Relaxed structures from a DFT study of H2Se adsorbed on bare Rh(111)

They can include metastable forms and reference structures, such as a clean host or a free molecule. Learned potentials proposed many of the starting structures, and made any amorphous part.

A slab (H2Rh64Se), relaxed in r2SCAN+rVV10 with the first 32 atoms held:
67
Lattice="10.7142 0 0 -5.3571 9.2788 0 0 0 23" pbc="T T F"
Rh 0 1.546 5
Rh 2.679 1.546 5
Rh 5.357 1.546 5
Rh 8.036 1.546 5
Rh -1.339 3.866 5
Rh 1.339 3.866 5
Rh 4.018 3.866 5
Rh 6.696 3.866 5
Rh -2.679 6.186 5
Rh 0 6.186 5
Rh 2.679 6.186 5
Rh 5.357 6.186 5
Rh -4.018 8.506 5
Rh -1.339 8.506 5
Rh 1.339 8.506 5
Rh 4.018 8.506 5
Rh 1.339 0.773 7.187
Rh 4.018 0.773 7.187
Rh 6.696 0.773 7.187
Rh 9.375 0.773 7.187
Rh 0 3.093 7.187
Rh 2.679 3.093 7.187
Rh 5.357 3.093 7.187
Rh 8.036 3.093 7.187
Rh -1.339 5.413 7.187
Rh 1.339 5.413 7.187
Rh 4.018 5.413 7.187
Rh 6.696 5.413 7.187
Rh -2.679 7.732 7.187
Rh 0 7.732 7.187
Rh 2.679 7.732 7.187
Rh 5.357 7.732 7.187
Rh 10.71 0.003 9.337
Rh -1.342 2.327 9.336
Rh 1.332 2.328 9.337
Rh 4.013 2.322 9.336
Rh 6.691 2.322 9.335
Rh -2.679 4.644 9.334
Rh 2.67 4.644 9.335
Rh 5.352 4.642 9.336
Rh -4.017 6.961 9.336
Rh 4.007 6.961 9.338
Rh -2.679 9.277 9.337
Rh -0.004 9.277 9.334
Rh 2.671 9.278 9.336
Rh -0.004 4.65 9.352
Rh -1.338 6.958 9.351
Rh 1.327 6.957 9.353
Rh -0.008 1.549 11.492
Rh 2.669 1.553 11.49
Rh 5.349 1.553 11.491
Rh 8.027 1.551 11.491
Rh -1.356 3.857 11.485
Rh 1.34 3.856 11.491
Rh 4.012 3.869 11.491
Rh 6.687 3.869 11.49
Rh -2.708 6.19 11.488
Rh 2.689 6.19 11.489
Rh 5.348 6.191 11.489
Rh -4.03 8.513 11.492
Rh -1.358 8.529 11.488
Rh 1.34 8.524 11.487
Rh 4.012 8.512 11.491
Rh -0.01 6.192 11.607
Se 0.022 6.194 14.01
H -1.211 5.436 14.34
H -0.669 7.468 14.334

A slab (H2Rh64Se), relaxed in r2SCAN+rVV10 with the first 32 atoms held:
67
Lattice="10.7142 0 0 -5.3571 9.2788 0 0 0 23" pbc="T T F"
Rh 0 1.546 5
Rh 2.679 1.546 5
Rh 5.357 1.546 5
Rh 8.036 1.546 5
Rh -1.339 3.866 5
Rh 1.339 3.866 5
Rh 4.018 3.866 5
Rh 6.696 3.866 5
Rh -2.679 6.186 5
Rh 0 6.186 5
Rh 2.679 6.186 5
Rh 5.357 6.186 5
Rh -4.018 8.506 5
Rh -1.339 8.506 5
Rh 1.339 8.506 5
Rh 4.018 8.506 5
Rh 1.339 0.773 7.187
Rh 4.018 0.773 7.187
Rh 6.696 0.773 7.187
Rh 9.375 0.773 7.187
Rh 0 3.093 7.187
Rh 2.679 3.093 7.187
Rh 5.357 3.093 7.187
Rh 8.036 3.093 7.187
Rh -1.339 5.413 7.187
Rh 1.339 5.413 7.187
Rh 4.018 5.413 7.187
Rh 6.696 5.413 7.187
Rh -2.679 7.732 7.187
Rh 0 7.732 7.187
Rh 2.679 7.732 7.187
Rh 5.357 7.732 7.187
Rh 10.71 0.002 9.337
Rh -1.342 2.327 9.336
Rh 1.333 2.327 9.338
Rh 4.013 2.322 9.336
Rh 6.691 2.322 9.336
Rh -2.679 4.643 9.334
Rh 2.67 4.644 9.334
Rh 5.352 4.642 9.336
Rh -4.017 6.96 9.336
Rh 4.008 6.961 9.337
Rh -2.68 9.277 9.336
Rh -0.004 9.277 9.336
Rh 2.67 9.277 9.336
Rh -0.005 4.651 9.351
Rh -1.338 6.959 9.352
Rh 1.327 6.957 9.354
Rh -0.008 1.548 11.492
Rh 2.671 1.55 11.49
Rh 5.35 1.554 11.491
Rh 8.028 1.551 11.491
Rh -1.356 3.857 11.486
Rh 1.341 3.854 11.487
Rh 4.011 3.869 11.491
Rh 6.686 3.87 11.49
Rh -2.708 6.191 11.488
Rh 2.69 6.191 11.49
Rh 5.348 6.19 11.489
Rh -4.03 8.512 11.492
Rh -1.357 8.527 11.492
Rh 1.338 8.524 11.487
Rh 4.012 8.512 11.491
Rh -0.007 6.186 11.607
Se -0.011 6.264 14.008
H -1.343 5.701 14.338
H 0.629 4.973 14.367

A slab (H2Rh64Se), relaxed in r2SCAN+rVV10 with the first 32 atoms held:
67
Lattice="10.7142 0 0 -5.3571 9.2788 0 0 0 23" pbc="T T F"
Rh 0 1.546 5
Rh 2.679 1.546 5
Rh 5.357 1.546 5
Rh 8.036 1.546 5
Rh -1.339 3.866 5
Rh 1.339 3.866 5
Rh 4.018 3.866 5
Rh 6.696 3.866 5
Rh -2.679 6.186 5
Rh 0 6.186 5
Rh 2.679 6.186 5
Rh 5.357 6.186 5
Rh -4.018 8.506 5
Rh -1.339 8.506 5
Rh 1.339 8.506 5
Rh 4.018 8.506 5
Rh 1.339 0.773 7.187
Rh 4.018 0.773 7.187
Rh 6.696 0.773 7.187
Rh 9.375 0.773 7.187
Rh 0 3.093 7.187
Rh 2.679 3.093 7.187
Rh 5.357 3.093 7.187
Rh 8.036 3.093 7.187
Rh -1.339 5.413 7.187
Rh 1.339 5.413 7.187
Rh 4.018 5.413 7.187
Rh 6.696 5.413 7.187
Rh -2.679 7.732 7.187
Rh 0 7.732 7.187
Rh 2.679 7.732 7.187
Rh 5.357 7.732 7.187
Rh 10.71 0.003 9.337
Rh -1.342 2.327 9.336
Rh 1.332 2.327 9.337
Rh 4.013 2.322 9.336
Rh 6.691 2.322 9.336
Rh -2.679 4.644 9.335
Rh 2.67 4.645 9.333
Rh 5.352 4.642 9.336
Rh -4.017 6.961 9.337
Rh 4.007 6.962 9.338
Rh -2.679 9.276 9.336
Rh -0.005 9.276 9.335
Rh 2.67 9.278 9.336
Rh -0.006 4.649 9.351
Rh -1.337 6.958 9.354
Rh 1.327 6.957 9.352
Rh -0.008 1.548 11.492
Rh 2.671 1.551 11.489
Rh 5.349 1.553 11.491
Rh 8.028 1.552 11.491
Rh -1.356 3.858 11.488
Rh 1.34 3.854 11.487
Rh 4.011 3.869 11.49
Rh 6.685 3.869 11.491
Rh -2.71 6.19 11.489
Rh 2.689 6.19 11.488
Rh 5.348 6.19 11.489
Rh -4.031 8.513 11.491
Rh -1.359 8.528 11.492
Rh 1.339 8.525 11.485
Rh 4.012 8.512 11.492
Rh -0.005 6.191 11.605
Se -0.105 6.201 14.006
H 0.881 5.148 14.361
H 0.881 7.254 14.353

A slab (H2Rh64Se), relaxed in r2SCAN+rVV10 with the first 32 atoms held:
67
Lattice="10.7142 0 0 -5.3571 9.2788 0 0 0 23" pbc="T T F"
Rh 0 1.546 5
Rh 2.679 1.546 5
Rh 5.357 1.546 5
Rh 8.036 1.546 5
Rh -1.339 3.866 5
Rh 1.339 3.866 5
Rh 4.018 3.866 5
Rh 6.696 3.866 5
Rh -2.679 6.186 5
Rh 0 6.186 5
Rh 2.679 6.186 5
Rh 5.357 6.186 5
Rh -4.018 8.506 5
Rh -1.339 8.506 5
Rh 1.339 8.506 5
Rh 4.018 8.506 5
Rh 1.339 0.773 7.187
Rh 4.018 0.773 7.187
Rh 6.696 0.773 7.187
Rh 9.375 0.773 7.187
Rh 0 3.093 7.187
Rh 2.679 3.093 7.187
Rh 5.357 3.093 7.187
Rh 8.036 3.093 7.187
Rh -1.339 5.413 7.187
Rh 1.339 5.413 7.187
Rh 4.018 5.413 7.187
Rh 6.696 5.413 7.187
Rh -2.679 7.732 7.187
Rh 0 7.732 7.187
Rh 2.679 7.732 7.187
Rh 5.357 7.732 7.187
Rh -1.342 2.333 9.331
Rh 1.34 2.322 9.331
Rh 4.016 2.317 9.341
Rh 6.691 2.323 9.327
Rh 2.678 4.64 9.331
Rh 5.358 4.642 9.341
Rh -0.008 4.65 9.341
Rh -1.346 6.963 9.343
Rh 1.325 6.961 9.341
Rh 4.016 6.958 9.332
Rh -5.345 9.272 9.329
Rh 2.666 9.274 9.331
Rh -2.681 4.652 9.355
Rh -4.008 6.955 9.354
Rh -2.67 9.272 9.354
Rh -0.012 9.274 9.355
Rh -0.009 1.547 11.479
Rh 8.033 1.548 11.476
Rh 2.639 1.577 11.517
Rh 5.379 1.573 11.51
Rh -1.329 3.827 11.487
Rh 6.684 3.834 11.51
Rh 1.341 3.866 11.487
Rh 3.997 3.878 11.491
Rh 2.68 6.184 11.488
Rh 5.311 6.205 11.517
Rh -4.07 8.536 11.489
Rh 1.378 8.517 11.487
Rh 4.013 8.513 11.479
Rh -2.695 6.18 11.602
Rh 0.047 6.159 11.553
Rh -1.343 8.523 11.602
H 4.008 0.829 12.496
H 6.644 5.393 12.496
Se -1.264 6.916 13.363

A slab (H2Rh64Se), relaxed in rev-vdW-DF2 with the first 32 atoms held:
67
Lattice="10.7806 0 0 -5.3903 9.3363 0 0 0 23.1426" pbc="T T F"
Rh 0 1.556 5.031
Rh 2.696 1.556 5.031
Rh 5.39 1.556 5.031
Rh 8.086 1.556 5.031
Rh -1.347 3.89 5.031
Rh 1.347 3.89 5.031
Rh 4.043 3.89 5.031
Rh 6.737 3.89 5.031
Rh -2.696 6.224 5.031
Rh 0 6.224 5.031
Rh 2.696 6.224 5.031
Rh 5.39 6.224 5.031
Rh -4.043 8.559 5.031
Rh -1.347 8.559 5.031
Rh 1.347 8.559 5.031
Rh 4.043 8.559 5.031
Rh 1.347 0.778 7.232
Rh 4.043 0.778 7.232
Rh 6.737 0.778 7.232
Rh 9.433 0.778 7.232
Rh 0 3.112 7.232
Rh 2.696 3.112 7.232
Rh 5.39 3.112 7.232
Rh 8.086 3.112 7.232
Rh -1.347 5.447 7.232
Rh 1.347 5.447 7.232
Rh 4.043 5.447 7.232
Rh 6.738 5.447 7.232
Rh -2.696 7.78 7.232
Rh 0 7.78 7.232
Rh 2.696 7.78 7.232
Rh 5.39 7.78 7.232
Rh 2.693 -0.001 9.396
Rh 5.385 -0.001 9.394
Rh 8.077 0 9.396
Rh 10.775 0.003 9.397
Rh -1.352 2.341 9.396
Rh 1.34 2.342 9.397
Rh 4.037 2.337 9.396
Rh 6.732 2.337 9.396
Rh -2.698 4.673 9.394
Rh -0.005 4.68 9.412
Rh 2.686 4.673 9.395
Rh 5.384 4.672 9.396
Rh -4.044 7.005 9.397
Rh -1.347 7.002 9.412
Rh 1.335 7.001 9.412
Rh 4.032 7.005 9.397
Rh -0.009 1.558 11.564
Rh 2.686 1.562 11.562
Rh 5.382 1.563 11.563
Rh 8.076 1.561 11.563
Rh -1.364 3.882 11.557
Rh 1.348 3.88 11.563
Rh 4.036 3.894 11.563
Rh 6.728 3.893 11.562
Rh -2.724 6.228 11.561
Rh 2.704 6.229 11.562
Rh 5.381 6.229 11.562
Rh -4.055 8.566 11.564
Rh -1.366 8.581 11.561
Rh 1.347 8.577 11.558
Rh 4.037 8.565 11.564
Rh -0.012 6.231 11.671
Se 0.054 6.207 14.098
H -1.316 5.697 14.437
H -0.388 7.604 14.427

A slab (H2Rh64Se), relaxed in vdW-DF2 with the first 32 atoms held:
67
Lattice="11.1738 0 0 -5.5869 9.6768 0 0 0 23.9867" pbc="T T F"
Rh 0 1.612 5.214
Rh 2.794 1.612 5.214
Rh 5.587 1.612 5.214
Rh 8.381 1.612 5.214
Rh -1.396 4.032 5.214
Rh 1.396 4.032 5.214
Rh 4.19 4.032 5.214
Rh 6.983 4.032 5.214
Rh -2.794 6.451 5.214
Rh 0 6.451 5.214
Rh 2.794 6.451 5.214
Rh 5.587 6.451 5.214
Rh -4.19 8.871 5.214
Rh -1.396 8.871 5.214
Rh 1.396 8.871 5.214
Rh 4.19 8.871 5.214
Rh 1.396 0.806 7.495
Rh 4.19 0.806 7.495
Rh 6.983 0.806 7.495
Rh 9.777 0.806 7.495
Rh 0 3.226 7.495
Rh 2.794 3.226 7.495
Rh 5.587 3.226 7.495
Rh 8.381 3.226 7.495
Rh -1.396 5.645 7.495
Rh 1.396 5.645 7.495
Rh 4.19 5.645 7.495
Rh 6.983 5.645 7.495
Rh -2.794 8.064 7.495
Rh 0 8.064 7.495
Rh 2.794 8.064 7.495
Rh 5.587 8.064 7.495
Rh 11.169 0.003 9.735
Rh -1.4 2.427 9.734
Rh 1.389 2.428 9.734
Rh 4.184 2.422 9.735
Rh 6.978 2.422 9.734
Rh -2.794 4.844 9.732
Rh 2.784 4.844 9.732
Rh 5.581 4.842 9.735
Rh -4.189 7.26 9.734
Rh 4.179 7.261 9.735
Rh -2.795 9.675 9.734
Rh -0.005 9.675 9.732
Rh 2.785 9.676 9.734
Rh -0.004 4.854 9.758
Rh -1.391 7.254 9.758
Rh 1.38 7.254 9.759
Rh -0.008 1.615 11.983
Rh 2.784 1.619 11.982
Rh 5.579 1.62 11.983
Rh 8.371 1.617 11.984
Rh -1.415 4.02 11.974
Rh 1.4 4.019 11.98
Rh 4.185 4.035 11.983
Rh 6.973 4.035 11.982
Rh -2.825 6.455 11.978
Rh 2.808 6.455 11.978
Rh 5.578 6.456 11.982
Rh -4.202 8.878 11.983
Rh -1.416 8.897 11.977
Rh 1.399 8.892 11.975
Rh 4.186 8.877 11.983
Rh -0.012 6.458 12.138
Se 0.101 6.432 14.677
H -1.182 5.748 15.041
H -0.497 7.76 15.032

A slab (H2Rh64Se), relaxed in RPBE with the first 32 atoms held:
67
Lattice="10.8985 0 0 -5.4492 9.4384 0 0 0 23.3956" pbc="T T F"
Rh 0 1.573 5.086
Rh 2.725 1.573 5.086
Rh 5.449 1.573 5.086
Rh 8.174 1.573 5.086
Rh -1.362 3.933 5.086
Rh 1.362 3.933 5.086
Rh 4.087 3.933 5.086
Rh 6.811 3.933 5.086
Rh -2.725 6.292 5.086
Rh 0 6.292 5.086
Rh 2.725 6.292 5.086
Rh 5.449 6.292 5.086
Rh -4.087 8.652 5.086
Rh -1.362 8.652 5.086
Rh 1.362 8.652 5.086
Rh 4.087 8.652 5.086
Rh 1.362 0.786 7.311
Rh 4.087 0.786 7.311
Rh 6.811 0.786 7.311
Rh 9.536 0.786 7.311
Rh 0 3.146 7.311
Rh 2.725 3.146 7.311
Rh 5.449 3.146 7.311
Rh 8.174 3.146 7.311
Rh -1.362 5.506 7.311
Rh 1.362 5.506 7.311
Rh 4.087 5.506 7.311
Rh 6.811 5.506 7.311
Rh -2.725 7.865 7.311
Rh 0 7.865 7.311
Rh 2.725 7.865 7.311
Rh 5.449 7.865 7.311
Rh 5.444 -0.001 9.493
Rh 8.164 -0.001 9.495
Rh 10.893 0.003 9.496
Rh -1.366 2.368 9.495
Rh 1.354 2.368 9.496
Rh 4.081 2.363 9.495
Rh 6.805 2.363 9.495
Rh -2.727 4.724 9.493
Rh -0.005 4.734 9.516
Rh 2.715 4.725 9.494
Rh 5.443 4.723 9.495
Rh -4.087 7.081 9.496
Rh -1.359 7.077 9.516
Rh 1.347 7.076 9.516
Rh 4.075 7.082 9.496
Rh -2.727 9.437 9.496
Rh -0.009 1.575 11.684
Rh 2.715 1.579 11.683
Rh 5.44 1.581 11.684
Rh 8.165 1.578 11.685
Rh -1.381 3.923 11.678
Rh 1.364 3.921 11.683
Rh 4.08 3.936 11.684
Rh 6.8 3.936 11.684
Rh -2.755 6.296 11.681
Rh 2.735 6.296 11.683
Rh 5.439 6.298 11.683
Rh -4.1 8.66 11.685
Rh -1.381 8.676 11.681
Rh 1.361 8.673 11.678
Rh 4.081 8.659 11.684
Rh -0.012 6.299 11.835
Se 0.102 6.236 14.29
H -1.275 5.808 14.692
H -0.231 7.64 14.691

A slab (H2Rh64Se), relaxed in rev-vdW-DF2 with the first 32 atoms held:
67
Lattice="10.7806 0 0 -5.3903 9.3363 0 0 0 23.1426" pbc="T T F"
Rh 0 1.556 5.031
Rh 2.696 1.556 5.031
Rh 5.39 1.556 5.031
Rh 8.086 1.556 5.031
Rh -1.347 3.89 5.031
Rh 1.347 3.89 5.031
Rh 4.043 3.89 5.031
Rh 6.737 3.89 5.031
Rh -2.696 6.224 5.031
Rh 0 6.224 5.031
Rh 2.696 6.224 5.031
Rh 5.39 6.224 5.031
Rh -4.043 8.559 5.031
Rh -1.347 8.559 5.031
Rh 1.347 8.559 5.031
Rh 4.043 8.559 5.031
Rh 1.347 0.778 7.232
Rh 4.043 0.778 7.232
Rh 6.737 0.778 7.232
Rh 9.433 0.778 7.232
Rh 0 3.112 7.232
Rh 2.696 3.112 7.232
Rh 5.39 3.112 7.232
Rh 8.086 3.112 7.232
Rh -1.347 5.447 7.232
Rh 1.347 5.447 7.232
Rh 4.043 5.447 7.232
Rh 6.738 5.447 7.232
Rh -2.696 7.78 7.232
Rh 0 7.78 7.232
Rh 2.696 7.78 7.232
Rh 5.39 7.78 7.232
Rh -1.351 2.346 9.39
Rh 1.347 2.337 9.391
Rh 4.04 2.333 9.401
Rh 6.732 2.338 9.389
Rh -2.698 4.681 9.416
Rh -0.009 4.679 9.401
Rh 2.693 4.67 9.391
Rh 5.39 4.671 9.401
Rh -4.034 6.999 9.414
Rh -1.355 7.006 9.401
Rh 1.334 7.004 9.401
Rh 4.04 7.002 9.392
Rh -5.381 9.331 9.389
Rh -2.689 9.33 9.414
Rh -0.012 9.332 9.416
Rh 2.683 9.333 9.391
Rh 8.083 1.558 11.548
Rh -0.009 1.557 11.552
Rh 2.657 1.586 11.587
Rh 5.411 1.582 11.581
Rh -1.338 3.852 11.56
Rh 1.349 3.889 11.56
Rh 4.022 3.902 11.563
Rh 6.726 3.86 11.581
Rh 0.047 6.197 11.622
Rh 2.697 6.223 11.56
Rh 5.345 6.243 11.587
Rh -4.095 8.588 11.563
Rh 1.386 8.569 11.56
Rh 4.038 8.565 11.552
Rh -2.713 6.219 11.668
Rh -1.352 8.576 11.668
H 4.031 0.839 12.577
H 6.68 5.426 12.577
Se -1.274 6.96 13.444

A slab (H2Rh64Se), relaxed in vdW-DF2 with the first 32 atoms held:
67
Lattice="11.1738 0 0 -5.5869 9.6768 0 0 0 23.9867" pbc="T T F"
Rh 0 1.612 5.214
Rh 2.794 1.612 5.214
Rh 5.587 1.612 5.214
Rh 8.381 1.612 5.214
Rh -1.396 4.032 5.214
Rh 1.396 4.032 5.214
Rh 4.19 4.032 5.214
Rh 6.983 4.032 5.214
Rh -2.794 6.451 5.214
Rh 0 6.451 5.214
Rh 2.794 6.451 5.214
Rh 5.587 6.451 5.214
Rh -4.19 8.871 5.214
Rh -1.396 8.871 5.214
Rh 1.396 8.871 5.214
Rh 4.19 8.871 5.214
Rh 1.396 0.806 7.495
Rh 4.19 0.806 7.495
Rh 6.983 0.806 7.495
Rh 9.777 0.806 7.495
Rh 0 3.226 7.495
Rh 2.794 3.226 7.495
Rh 5.587 3.226 7.495
Rh 8.381 3.226 7.495
Rh -1.396 5.645 7.495
Rh 1.396 5.645 7.495
Rh 4.19 5.645 7.495
Rh 6.983 5.645 7.495
Rh -2.794 8.064 7.495
Rh 0 8.064 7.495
Rh 2.794 8.064 7.495
Rh 5.587 8.064 7.495
Rh -1.401 2.432 9.725
Rh 1.399 2.421 9.73
Rh 4.188 2.417 9.739
Rh 6.976 2.424 9.728
Rh 2.791 4.84 9.726
Rh 5.587 4.841 9.739
Rh -0.011 4.854 9.742
Rh -1.406 7.263 9.746
Rh 1.378 7.259 9.742
Rh 4.19 7.255 9.73
Rh -5.575 9.67 9.723
Rh 2.78 9.674 9.725
Rh -2.796 4.855 9.759
Rh -4.178 7.253 9.757
Rh -2.783 9.668 9.757
Rh -0.015 9.671 9.759
Rh -0.008 1.613 11.968
Rh 2.746 1.646 12.017
Rh 5.616 1.644 12.007
Rh 8.376 1.615 11.966
Rh -1.384 3.983 11.974
Rh 1.398 4.031 11.979
Rh 4.163 4.048 11.981
Rh 6.971 3.992 12.007
Rh 2.796 6.451 11.98
Rh 5.534 6.475 12.017
Rh -4.251 8.906 11.979
Rh 1.446 8.884 11.975
Rh 4.186 8.877 11.969
Rh -2.812 6.444 12.118
Rh 0.055 6.419 12.065
Rh -1.4 8.89 12.118
H 4.179 0.872 12.961
H 6.921 5.622 12.961
Se -1.316 7.211 13.926

A slab (H2Rh64Se), relaxed in RPBE with the first 32 atoms held:
67
Lattice="10.8985 0 0 -5.4492 9.4384 0 0 0 23.3956" pbc="T T F"
Rh 0 1.573 5.086
Rh 2.725 1.573 5.086
Rh 5.449 1.573 5.086
Rh 8.174 1.573 5.086
Rh -1.362 3.933 5.086
Rh 1.362 3.933 5.086
Rh 4.087 3.933 5.086
Rh 6.811 3.933 5.086
Rh -2.725 6.292 5.086
Rh 0 6.292 5.086
Rh 2.725 6.292 5.086
Rh 5.449 6.292 5.086
Rh -4.087 8.652 5.086
Rh -1.362 8.652 5.086
Rh 1.362 8.652 5.086
Rh 4.087 8.652 5.086
Rh 1.362 0.786 7.311
Rh 4.087 0.786 7.311
Rh 6.811 0.786 7.311
Rh 9.536 0.786 7.311
Rh 0 3.146 7.311
Rh 2.725 3.146 7.311
Rh 5.449 3.146 7.311
Rh 8.174 3.146 7.311
Rh -1.362 5.506 7.311
Rh 1.362 5.506 7.311
Rh 4.087 5.506 7.311
Rh 6.811 5.506 7.311
Rh -2.725 7.865 7.311
Rh 0 7.865 7.311
Rh 2.725 7.865 7.311
Rh 5.449 7.865 7.311
Rh -1.366 2.373 9.488
Rh 1.362 2.362 9.489
Rh 4.084 2.359 9.498
Rh 6.804 2.364 9.487
Rh -2.727 4.732 9.515
Rh -0.009 4.731 9.5
Rh 2.722 4.721 9.489
Rh 5.449 4.722 9.498
Rh -4.077 7.076 9.513
Rh -1.37 7.083 9.5
Rh 1.347 7.081 9.5
Rh 4.084 7.077 9.489
Rh -5.439 9.432 9.487
Rh -2.717 9.431 9.512
Rh -0.013 9.434 9.515
Rh 2.711 9.435 9.488
Rh -0.008 1.574 11.671
Rh 2.688 1.602 11.711
Rh 5.467 1.599 11.704
Rh 8.17 1.576 11.667
Rh -1.351 3.89 11.68
Rh 1.364 3.932 11.68
Rh 4.064 3.946 11.683
Rh 6.798 3.904 11.704
Rh 2.726 6.292 11.68
Rh 5.406 6.309 11.711
Rh -4.143 8.684 11.683
Rh 1.404 8.664 11.68
Rh 4.082 8.658 11.671
Rh -2.745 6.286 11.805
Rh 0.045 6.266 11.752
Rh -1.366 8.672 11.805
H 4.077 0.843 12.685
H 6.757 5.486 12.685
Se -1.29 7.037 13.577
